Relaxed surfaces of Ba2PtGe2Si (Pmm2)

Miller indices refer to the conventional cell with roughly a = 4.2 Å, b = 5.0 Å, c = 7.6 Å. A slab's termination, or an adsorbate's site, needn't be the most stable one. Unless it was free, the lattice is the bulk crystal's, which may come from another functional.

A (111) slab (6 Ba, 6 Ge, 3 Pt and 3 Si atoms), relaxed in RPBE with the first 10 atoms held:
18
Lattice="6.6642 0 0 2.7926 8.3641 0 0 0 22.8673" pbc="T T F"
Si 3.475 5.847 6.748
Pt 1.877 1.724 7.139
Ba 6.71 7.076 7.076
Ba 5.348 2.825 7.16
Ge 3.288 8.103 7.637
Ge 2.005 4.155 7.697
Pt 5.807 0.416 9.673
Si 7.204 4.666 9.703
Ba 2.475 1.579 10.171
Ba 3.872 5.79 10.183
Ge 5.833 2.747 10.691
Ge 7.222 7.013 10.741
Si 4.384 3.362 12.68
Pt 5.827 7.525 12.745
Ba 6.287 0.325 13.258
Ba 7.669 4.504 13.306
Ge 2.976 1.529 13.573
Ge 4.36 5.689 13.554

A (111) slab with CO added as an adsorbate (6 Ba, 1 C, 6 Ge, 1 O, 3 Pt and 3 Si atoms), relaxed in RPBE with the first 10 atoms held:
20
Lattice="6.6642 0 0 2.7926 8.3641 0 0 0 22.8673" pbc="T T F"
Ge 2.968 1.516 6.805
Ge 4.36 5.684 6.818
Ba 6.274 0.315 7.136
Ba 7.663 4.496 7.066
Pt 5.826 7.515 7.649
Si 4.377 3.357 7.688
Ge 5.807 2.749 9.696
Ge 7.204 6.985 9.673
Ba 2.475 1.579 10.197
Ba 3.872 5.79 10.184
Si 7.208 4.635 10.629
Pt 5.774 0.414 10.743
Ge 2.017 4.086 12.655
Ge 3.359 8.236 12.727
Ba 5.438 2.856 13.251
Ba 6.786 7.052 13.357
Si 3.492 5.884 13.535
Pt 2.128 1.694 13.689
C 3.026 1.444 15.318
O 3.418 1.283 16.417

A (111) slab (6 Ba, 6 Ge, 3 Pt and 3 Si atoms), relaxed in RPBE with the first 10 atoms held:
18
Lattice="6.6642 0 0 2.7926 8.3641 0 0 0 22.8673" pbc="T T F"
Ge 2.968 1.516 6.805
Ge 4.36 5.684 6.818
Ba 6.274 0.315 7.136
Ba 7.663 4.496 7.066
Pt 5.826 7.515 7.649
Si 4.377 3.357 7.688
Ge 5.807 2.749 9.696
Ge 7.204 6.985 9.673
Ba 2.475 1.579 10.197
Ba 3.872 5.79 10.184
Si 7.195 4.638 10.669
Pt 5.794 0.397 10.77
Ge 2.004 4.14 12.657
Ge 3.276 8.092 12.777
Pt 1.873 1.714 13.243
Ba 5.339 2.812 13.222
Ba 6.707 7.055 13.297
Si 3.475 5.817 13.631
